Relaxed structures from a DFT study of Al on Si's site in Si3N4 (P63/m)

They can include metastable forms, forms that only their symmetry keeps from distorting, and reference structures, such as a clean host or a free molecule. Many lattices were held, and may come from another functional. Learned potentials proposed many of the starting structures, and made any amorphous part.

A supercell with the defect (1 Al, 48 N and 35 Si atoms, charge -1), relaxed in HSE06:
84
Lattice="3.8027 -6.5865 -5.8122 3.8027 6.5865 -5.8122 7.6055 0 5.8122" pbc="T T T"
N 6.216 -1.98 -9.438
N 10.013 -0.147 -9.355
N 6.596 2.173 -9.442
Si 5.392 -1.525 -7.99
Si 10.024 -1.137 -7.988
Si 7.394 2.693 -7.982
Si 7.822 -2.665 -6.54
N 6.232 -1.964 -6.536
N 10.005 -0.21 -6.519
Si 5.184 1.157 -6.539
Si 9.82 1.513 -6.534
N 6.592 2.165 -6.538
N 5.189 -4.605 -5.083
Si 3.604 -3.915 -5.085
N 3.803 -2.195 -5.09
N 8.624 -2.163 -5.082
N 11.407 -2.198 -5.077
Si 5.394 -1.518 -5.084
Si 13.005 -1.53 -5.088
Si 10.031 -1.153 -5.078
N 5.207 0.206 -5.085
N 12.828 0.2 -5.084
N 8.989 1.927 -5.079
Si 7.417 2.674 -5.085
N 7.684 4.336 -5.089
N 4.762 4.371 -5.084
Al 6.241 5.455 -5.087
Si 6.016 -5.057 -3.61
N 7.611 -4.374 -3.632
N 10.384 -4.411 -3.637
Si 7.818 -2.668 -3.634
N 6.234 -1.961 -3.633
N 10.009 -0.21 -3.622
Si 5.183 1.156 -3.63
Si 12.799 1.151 -3.631
Si 9.823 1.513 -3.63
N 3.796 2.182 -3.616
N 6.591 2.164 -3.636
N 11.416 2.188 -3.636
Si 4.009 3.907 -3.642
N 5.184 -4.57 -2.157
Si 11.193 -3.907 -2.185
N 3.798 -2.181 -2.196
N 8.632 -2.18 -2.181
N 11.402 -2.192 -2.169
Si 5.393 -1.519 -2.176
Si 10.027 -1.156 -2.176
Si 2.413 -1.132 -2.187
N 5.221 0.207 -2.179
N 12.82 0.201 -2.179
N 8.977 1.968 -2.183
Si 7.388 2.679 -2.186
N 4.819 4.413 -2.179
N 7.6 4.392 -2.174
Si 9.194 5.061 -2.187
N 2.403 -0.147 -0.818
Si 8.994 -5.438 -0.727
N 7.613 -4.399 -0.728
N 10.395 -4.412 -0.727
Si 7.823 -2.683 -0.729
N 6.257 -1.956 -0.735
N 9.988 -0.208 -0.73
Si 5.172 1.153 -0.724
Si 2.215 1.53 -0.744
Si 9.813 1.519 -0.731
N 3.808 2.214 -0.719
N 6.584 2.174 -0.729
N 11.401 2.181 -0.746
Si 11.615 3.906 -0.714
N 10.019 4.604 -0.736
N 8.633 -2.193 0.725
Si 5.405 -1.538 0.725
Si 10.024 -1.159 0.719
N 5.213 0.201 0.727
N 8.977 1.973 0.72
Si 7.39 2.673 0.722
Si 7.828 -2.68 2.188
N 6.255 -1.962 2.184
N 9.978 -0.206 2.152
Si 5.172 1.152 2.178
Si 9.811 1.52 2.177
N 8.632 -2.19 3.637
N 5.225 0.204 3.633
N 8.979 2.01 3.617

A supercell with the defect (1 Al, 48 N and 35 Si atoms, charge -1), relaxed in PBEsol:
84
Lattice="3.8027 -6.5865 -5.8122 3.8027 6.5865 -5.8122 7.6055 0 5.8122" pbc="T T T"
N 6.228 -1.991 -9.436
N 10.02 -0.134 -9.356
N 6.582 2.168 -9.441
Si 5.398 -1.54 -7.989
Si 10.034 -1.126 -7.987
Si 7.377 2.694 -7.982
Si 7.838 -2.665 -6.54
N 6.241 -1.973 -6.534
N 10.011 -0.197 -6.519
Si 5.175 1.143 -6.54
Si 9.813 1.526 -6.535
N 6.579 2.159 -6.537
N 5.181 -4.592 -5.084
Si 3.587 -3.913 -5.084
N 3.802 -2.195 -5.089
N 8.638 -2.158 -5.083
N 11.408 -2.198 -5.075
Si 5.399 -1.533 -5.083
Si 13.012 -1.545 -5.086
Si 10.042 -1.14 -5.076
N 5.2 0.192 -5.086
N 12.824 0.186 -5.086
N 8.977 1.934 -5.08
Si 7.399 2.675 -5.085
N 7.68 4.338 -5.089
N 4.783 4.374 -5.084
Al 6.251 5.471 -5.087
Si 6.01 -5.042 -3.611
N 7.611 -4.373 -3.634
N 10.37 -4.415 -3.636
Si 7.834 -2.668 -3.635
N 6.243 -1.97 -3.632
N 10.016 -0.197 -3.62
Si 5.173 1.143 -3.631
Si 12.789 1.138 -3.632
Si 9.816 1.528 -3.631
N 3.796 2.182 -3.616
N 6.577 2.16 -3.635
N 11.415 2.188 -3.638
Si 4.026 3.905 -3.642
N 10.067 4.615 -3.628
N 5.176 -4.556 -2.159
Si 11.177 -3.905 -2.184
N 3.796 -2.181 -2.196
N 8.645 -2.178 -2.182
N 11.402 -2.192 -2.167
Si 5.399 -1.533 -2.175
Si 2.421 -1.12 -2.187
Si 10.036 -1.143 -2.175
N 5.216 0.194 -2.18
N 12.815 0.187 -2.18
N 8.967 1.979 -2.184
Si 7.373 2.68 -2.185
N 4.834 4.415 -2.179
N 7.601 4.391 -2.172
Si 9.2 5.047 -2.187
N 2.407 -0.133 -0.817
Si 8.984 -5.451 -0.728
N 7.612 -4.399 -0.73
N 10.381 -4.416 -0.726
Si 7.838 -2.685 -0.731
N 6.267 -1.964 -0.734
N 9.99 -0.194 -0.729
Si 5.162 1.141 -0.725
Si 2.208 1.546 -0.744
Si 9.807 1.534 -0.731
N 3.808 2.215 -0.719
N 6.57 2.171 -0.729
N 11.402 2.181 -0.748
Si 11.632 3.904 -0.714
N 10.029 4.592 -0.735
N 8.647 -2.193 0.723
Si 5.411 -1.55 0.725
Si 10.031 -1.147 0.719
N 5.209 0.188 0.726
N 8.969 1.985 0.72
Si 7.375 2.675 0.723
Si 7.843 -2.683 2.186
N 9.978 -0.193 2.153
Si 5.161 1.139 2.177
Si 9.805 1.534 2.177
N 8.647 -2.19 3.636
N 5.222 0.191 3.632
N 8.972 2.024 3.617

A supercell with the defect (1 Al, 48 N and 35 Si atoms, charge -1), relaxed in RPBE:
84
Lattice="3.8027 -6.5865 -5.8122 3.8027 6.5865 -5.8122 7.6055 0 5.8122" pbc="T T T"
N 6.228 -1.986 -9.436
N 10.015 -0.137 -9.357
N 6.587 2.165 -9.441
Si 5.398 -1.537 -7.989
Si 10.031 -1.127 -7.988
Si 7.38 2.693 -7.981
Si 7.835 -2.663 -6.541
N 6.242 -1.968 -6.535
N 10.007 -0.199 -6.519
Si 5.178 1.145 -6.54
Si 9.813 1.523 -6.535
N 6.583 2.157 -6.537
N 5.18 -4.598 -5.084
Si 3.59 -3.915 -5.084
N 3.802 -2.195 -5.089
N 8.633 -2.155 -5.083
N 11.408 -2.198 -5.076
Si 5.399 -1.529 -5.083
Si 13.012 -1.541 -5.086
Si 10.039 -1.142 -5.076
N 5.204 0.195 -5.086
N 12.829 0.188 -5.086
N 8.976 1.928 -5.08
Si 7.402 2.674 -5.085
N 7.681 4.338 -5.09
N 4.779 4.378 -5.084
Al 6.25 5.469 -5.087
Si 6.01 -5.046 -3.611
N 7.611 -4.373 -3.634
N 10.375 -4.418 -3.636
Si 7.831 -2.667 -3.635
N 6.243 -1.964 -3.632
N 10.011 -0.199 -3.62
Si 5.176 1.145 -3.631
Si 12.792 1.139 -3.632
Si 9.816 1.524 -3.631
N 3.796 2.183 -3.616
N 6.581 2.158 -3.635
N 11.415 2.188 -3.638
Si 4.024 3.907 -3.642
N 5.176 -4.561 -2.159
Si 11.18 -3.907 -2.184
N 3.796 -2.18 -2.195
N 8.641 -2.176 -2.182
N 11.402 -2.192 -2.167
Si 5.399 -1.53 -2.175
Si 2.418 -1.122 -2.187
Si 10.033 -1.145 -2.175
N 5.221 0.196 -2.179
N 12.819 0.19 -2.18
N 8.967 1.974 -2.184
Si 7.376 2.678 -2.185
N 4.83 4.417 -2.18
N 7.601 4.392 -2.173
Si 9.2 5.05 -2.187
N 2.401 -0.137 -0.816
Si 8.987 -5.449 -0.728
N 7.612 -4.399 -0.73
N 10.385 -4.419 -0.726
Si 7.835 -2.684 -0.73
N 6.268 -1.958 -0.734
N 9.985 -0.197 -0.728
Si 5.164 1.143 -0.725
Si 2.208 1.542 -0.744
Si 9.807 1.531 -0.731
N 3.808 2.215 -0.719
N 6.574 2.168 -0.728
N 11.402 2.181 -0.747
Si 11.63 3.906 -0.714
N 10.029 4.596 -0.736
N 8.643 -2.192 0.724
Si 5.411 -1.547 0.725
Si 10.028 -1.148 0.719
N 5.211 0.19 0.726
N 8.969 1.98 0.719
Si 7.378 2.674 0.723
Si 7.84 -2.681 2.186
N 6.265 -1.966 2.184
N 9.972 -0.195 2.153
Si 5.164 1.141 2.177
Si 9.805 1.531 2.177
N 8.643 -2.188 3.636
N 5.227 0.193 3.632
N 8.972 2.02 3.617
